Relaxed crystal structures

Sr3P2 (I-42d), relaxed in r2SCAN+rVV10:
{"group": "I-42d", "cell": {"a": 9.299, "c": 27.779}, "sites": [["Sr", "16e", 0.0616, 0.1889, 0.065], ["Sr", "16e", 0.0688, 0.1913, 0.3902], ["Sr", "16e", 0.0818, 0.1624, 0.7313], ["P", "8c", 0, 0, 0.1633], ["P", "8d", 0.379, 0.25, 0.125], ["P", "16e", 0.1469, 0.2393, 0.2875]]}

Sr5P8 (C2/m), relaxed in r2SCAN+rVV10:
{"group": "C2/m", "cell": {"a": 7.219, "b": 12.406, "c": 7.826, "beta": 108.19}, "sites": [["Sr", "2a", 0, 0, 0], ["Sr", "4g", 0, 0.3234, 0], ["Sr", "4h", 0, 0.1651, 0.5], ["P", "4i", 0.2891, 0, 0.7391], ["P", "4i", 0.4481, 0, 0.3393], ["P", "8j", 0.2245, 0.3527, 0.7352]]}

Sr3Ge2P4 (P21/c), relaxed in r2SCAN+rVV10:
{"group": "P2_1/c", "cell": {"a": 7.447, "b": 18.101, "c": 7.25, "beta": 112.02}, "sites": [["Sr", "4e", 0.2163, 0.1845, 0.0108], ["Sr", "4e", 0.2566, 0.0645, 0.5118], ["Sr", "4e", 0.261, 0.5581, 0.5051], ["Ge", "4e", 0.212, 0.6274, 0.0263], ["Ge", "4e", 0.3138, 0.7411, 0.9088], ["P", "4e", 0.0105, 0.5604, 0.7577], ["P", "4e", 0.048, 0.6853, 0.2187], ["P", "4e", 0.4904, 0.5685, 0.2374], ["P", "4e", 0.4959, 0.7006, 0.718]]}

Sr5Sn2P6 (Pbam), relaxed in r2SCAN+rVV10:
{"group": "Pbam", "cell": {"a": 12.171, "b": 13.851, "c": 4.128}, "sites": [["Sr", "2a", 0, 0, 0], ["Sr", "4g", 0.119, 0.2399, 0], ["Sr", "4g", 0.1266, 0.5698, 0], ["Sn", "4h", 0.2158, 0.8963, 0.5], ["P", "4g", 0.1349, 0.8069, 0], ["P", "4h", 0.0789, 0.3953, 0.5], ["P", "4h", 0.1711, 0.0748, 0.5]]}

Sr5As2P6 (C2/m), relaxed in r2SCAN+rVV10:
{"group": "C2/m", "cell": {"a": 7.278, "b": 12.54, "c": 7.958, "beta": 107.85}, "sites": [["Sr", "2a", 0, 0, 0], ["Sr", "4g", 0, 0.3241, 0], ["Sr", "4h", 0, 0.1654, 0.5], ["P", "4i", 0.277, 0, 0.7477], ["As", "4i", 0.4456, 0, 0.3304], ["P", "8j", 0.2338, 0.3462, 0.7429]]}
